Relaxed crystal structures

Na2InGaTe4 (I-4), relaxed in r2SCAN+rVV10:
{"group": "I-4", "cell": {"a": 7.227, "c": 10.732}, "sites": [["Na", "2a", 0, 0, 0], ["Na", "2c", 0, 0.5, 0.25], ["Ga", "2b", 0, 0, 0.5], ["In", "2d", 0, 0.5, 0.75], ["Te", "8g", 0.2933, 0.2626, 0.1201]]}

NaGaTe2 (Fdd2), relaxed in r2SCAN+rVV10:
{"group": "Fdd2", "cell": {"a": 10.9, "b": 9.403, "c": 9.777}, "sites": [["Na", "8a", 0, 0, 0.056], ["Ga", "8a", 0, 0, 0.4812], ["Te", "16b", 0.2817, 0.9854, 0.095]]}

Na3LiGa4Te8 (P-4), relaxed in r2SCAN+rVV10:
{"group": "P-4", "cell": {"a": 6.983, "c": 10.636}, "sites": [["Li", "1a", 0, 0, 0], ["Na", "1d", 0.5, 0.5, 0.5], ["Na", "2g", 0, 0.5, 0.2398], ["Ga", "1b", 0, 0, 0.5], ["Ga", "1c", 0.5, 0.5, 0], ["Ga", "2g", 0, 0.5, 0.7523], ["Te", "4h", 0.2942, 0.2395, 0.1163], ["Te", "4h", 0.7986, 0.7503, 0.6268]]}

GaAl4As5 (Imm2), relaxed in r2SCAN+rVV10:
{"group": "Imm2", "cell": {"a": 4.004, "b": 20.013, "c": 5.659}, "sites": [["Ga", "2a", 0, 0, 0], ["Al", "4d", 0, 0.1999, 0.0005], ["Al", "4d", 0, 0.4001, 0.0002], ["As", "2b", 0, 0.5, 0.7502], ["As", "4d", 0, 0.1, 0.7499], ["As", "4d", 0, 0.3, 0.7504]]}

NaGaTe2 (Pna21), relaxed in r2SCAN+rVV10:
{"group": "Pna2_1", "cell": {"a": 6.74, "b": 10.964, "c": 6.777}, "sites": [["Na", "4a", 0.0101, 0.6237, 0.98], ["Ga", "4a", 0.0742, 0.1257, 0.0511], ["Te", "4a", 0.016, 0.0951, 0.4295], ["Te", "4a", 0.0533, 0.6569, 0.454]]}

Na2LiGa3Te6 (I-42d), relaxed in r2SCAN+rVV10:
{"group": "I-42d", "cell": {"a": 6.921, "c": 32.237}, "sites": [["Li", "4a", 0, 0, 0], ["Na", "8c", 0, 0, 0.3286], ["Ga", "4b", 0, 0, 0.5], ["Ga", "8c", 0, 0, 0.1665], ["Te", "16e", 0.2372, 0.2939, 0.0388], ["Te", "8d", 0.7932, 0.25, 0.125]]}

Na2LiGa3Te6 (Fdd2), relaxed in r2SCAN+rVV10:
{"group": "Fdd2", "cell": {"a": 29.345, "b": 9.736, "c": 10.778}, "sites": [["Li", "8a", 0, 0, 0.02], ["Na", "16b", 0.3296, -0.0022, 0.039], ["Ga", "8a", 0, 0, 0.5345], ["Ga", "16b", 0.3357, 0.0065, 0.5264], ["Te", "16b", 0.0857, 0.0203, 0.1417], ["Te", "16b", 0.4238, 0.0256, 0.1563], ["Te", "16b", 0.7627, 0.0176, 0.1659]]}

Na2LiGa3Te6 (I4/mcm), relaxed in r2SCAN+rVV10:
{"group": "I4/mcm", "cell": {"a": 8.087, "c": 20.35}, "sites": [["Na", "8f", 0, 0, 0.0844], ["Li", "4a", 0, 0, 0.25], ["Ga", "4b", 0, 0.5, 0.25], ["Ga", "8g", 0, 0.5, 0.0838], ["Te", "8h", 0.1766, 0.6766, 0], ["Te", "16l", 0.1777, 0.6777, 0.3323]]}

NaLiGa2Te4 (C2), relaxed in r2SCAN+rVV10:
{"group": "C2", "cell": {"a": 13.06, "b": 6.735, "c": 13.038, "beta": 118.11}, "sites": [["Li", "4c", 0.0633, 0, 0.1822], ["Na", "4c", 0.9391, 0.4906, 0.3057], ["Ga", "4c", 0.309, 0.4904, 0.4351], ["Ga", "4c", 0.8162, 0.5026, 0.9403], ["Te", "2a", 0, 0.2769, 0], ["Te", "2b", 0, 0.7886, 0.5], ["Te", "4c", 0.1486, 0.2205, 0.3881], ["Te", "4c", 0.861, 0.7729, 0.1017], ["Te", "4c", 0.2368, 0.7098, 0.2478]]}

NaLiGa2Te4 (C2/c), relaxed in r2SCAN+rVV10:
{"group": "C2/c", "cell": {"a": 10.567, "b": 12.711, "c": 14.288, "beta": 92.75}, "sites": [["Na", "8f", 0.5023, 0.3892, 0.1034], ["Li", "8f", 0.2311, 0.144, 0.3721], ["Ga", "8f", 0.1231, 0.1875, 0.1365], ["Ga", "8f", 0.1464, 0.4193, 0.3398], ["Te", "4e", 0, 0.0688, 0.25], ["Te", "4e", 0, 0.5487, 0.25], ["Te", "8f", 0.2265, 0.0389, 0.0353], ["Te", "8f", 0.2897, 0.3003, 0.2346], ["Te", "8f", 0.0505, 0.2905, 0.4634]]}
